Relaxed surfaces of Y4C7 (P21/c)

Miller indices refer to the conventional cell with roughly a = 3.7 Å, b = 13.8 Å, c = 6.4 Å, beta = 105.0°. A slab's termination, or an adsorbate's site, needn't be the most stable one. Unless it was free, the lattice is the bulk crystal's, which may come from another functional.

A (10-2) slab (56 C and 32 Y atoms), relaxed in r2SCAN+rVV10:
88
Lattice="8.5025 0 0 0 13.6892 0 0 0 25.5087" pbc="T T F"
C 0.939 2.969 7.69
C 5.19 3.876 7.69
C 5.647 2.66 7.897
C 1.396 4.185 7.897
Y 3.198 2.17 8.036
Y 7.449 4.675 8.036
C 5.853 1.392 8.265
C 1.601 5.453 8.265
Y 0.01 0.845 8.546
Y 4.261 5.999 8.546
C 2.383 0.095 8.855
C 6.634 6.75 8.855
Y 0.796 7.567 9.062
Y 5.048 12.966 9.062
C 3.379 8.223 9.165
C 7.63 12.31 9.165
C 3.615 9.51 9.326
C 7.866 11.024 9.326
Y 6.032 8.981 9.409
Y 1.781 11.553 9.409
C 8.359 9.796 9.511
C 4.108 10.738 9.511
C 3.394 2.957 10.363
C 7.645 3.887 10.363
Y 5.71 2.27 10.641
C 8.141 2.702 10.647
C 3.89 4.143 10.647
Y 1.459 4.575 10.641
C 8.428 1.456 10.99
C 4.177 5.389 10.99
Y 2.522 0.767 11.136
Y 6.773 6.078 11.136
C 0.785 6.866 11.39
C 5.037 13.667 11.39
Y 3.271 7.593 11.719
Y 7.522 12.941 11.719
C 5.866 8.308 11.815
C 1.615 12.226 11.815
Y 0.098 9.103 12.055
C 6.166 9.557 12.146
C 1.915 10.977 12.146
Y 4.349 11.431 12.055
C 2.407 9.786 12.411
C 6.659 10.748 12.411
C 5.906 2.941 13.097
C 1.655 3.903 13.097
C 2.148 2.712 13.362
C 6.399 4.132 13.362
Y 8.216 2.258 13.454
Y 3.965 4.586 13.454
C 2.448 1.463 13.694
C 6.699 5.381 13.694
Y 5.043 0.749 13.79
Y 0.792 6.096 13.79
C 7.528 0.022 14.119
C 3.277 6.823 14.119
Y 5.792 7.611 14.373
Y 1.541 12.922 14.373
C 8.388 8.3 14.518
C 4.137 12.233 14.518
Y 2.603 9.114 14.868
C 0.172 9.546 14.861
C 4.424 10.988 14.861
Y 6.855 11.419 14.868
C 4.92 9.802 15.145
C 0.669 10.732 15.145
C 8.457 2.951 15.998
C 4.206 3.894 15.998
Y 2.281 2.137 16.1
Y 6.533 4.708 16.1
C 4.699 2.666 16.183
C 0.447 4.179 16.183
C 4.935 1.379 16.344
C 0.683 5.466 16.344
Y 7.517 0.723 16.447
Y 3.266 6.122 16.447
C 5.93 6.939 16.653
C 1.679 13.594 16.653
Y 8.304 7.69 16.963
Y 4.052 12.844 16.963
C 2.461 8.237 17.244
C 6.712 12.297 17.244
Y 5.116 9.015 17.473
Y 0.865 11.519 17.473
C 2.666 9.504 17.611
C 6.917 11.029 17.611
C 7.375 9.813 17.819
C 3.124 10.721 17.819
